Relaxed structures: WSeTe on PtSSe

In the stack, the two sheets are strained by up to about 3% to share a cell.

The stack (Pt12S12Se25Te13W13), relaxed in r2SCAN+rVV10:
75
Lattice="12.4123 0 0 -6.2061 10.7493 0 0 0 23.7557" pbc="T T F"
S 2.068 0 6.99
S 8.273 0 6.989
S -1.035 1.791 6.989
S 5.172 1.792 6.988
S 2.069 3.584 6.989
S 8.275 3.583 6.988
S -1.035 5.374 6.989
S 5.172 5.375 6.989
S -4.137 7.165 6.989
S 2.069 7.166 6.989
S -1.034 8.959 6.989
S 5.172 8.958 6.99
Pt 0 -0.001 8.224
Pt 6.205 0.001 8.222
Pt 3.103 1.791 8.221
Pt 9.309 1.791 8.221
Pt 0 3.582 8.221
Pt 6.207 3.583 8.221
Pt -3.103 5.374 8.222
Pt 3.104 5.375 8.22
Pt 0 7.167 8.22
Pt 6.207 7.167 8.222
Pt -3.104 8.959 8.222
Pt 3.103 8.958 8.221
Se 4.137 0 9.591
Se 10.341 0.002 9.591
Se 1.038 1.791 9.59
Se 7.239 1.792 9.593
Se 4.142 3.585 9.59
Se 10.344 3.579 9.589
Se 1.036 5.374 9.583
Se 7.241 5.373 9.592
Se -2.071 7.162 9.587
Se 4.137 7.17 9.587
Se -5.172 8.957 9.592
Se 1.03 8.96 9.586
Te 5.564 0.447 13.29
Te 8.904 1.273 13.289
Te -0.171 2.101 13.293
Te 3.172 2.924 13.293
Te 6.515 3.752 13.288
Te -2.557 4.583 13.293
Te 0.785 5.407 13.301
Te 4.128 6.229 13.295
Te 7.471 7.06 13.29
Te -1.597 7.891 13.296
Te 1.746 8.713 13.297
Te 5.085 9.54 13.291
Te -3.986 10.369 13.291
W 0.309 0.17 15.142
W 3.652 0.996 15.141
W 6.994 1.825 15.141
W 10.334 2.652 15.141
W 1.264 3.477 15.143
W 4.606 4.302 15.142
W 7.947 5.132 15.141
W -1.123 5.959 15.143
W 2.22 6.785 15.144
W 5.561 7.612 15.141
W -3.509 8.439 15.141
W -0.166 9.266 15.142
W 3.176 10.093 15.141
Se 5.562 0.445 16.748
Se 8.903 1.273 16.748
Se -0.167 2.099 16.748
Se 3.174 2.926 16.748
Se 6.516 3.753 16.748
Se -2.555 4.58 16.748
Se 0.787 5.407 16.749
Se 4.129 6.234 16.748
Se 7.471 7.061 16.749
Se -1.6 7.887 16.749
Se 1.742 8.714 16.749
Se 5.084 9.541 16.748
Se -3.987 10.368 16.748
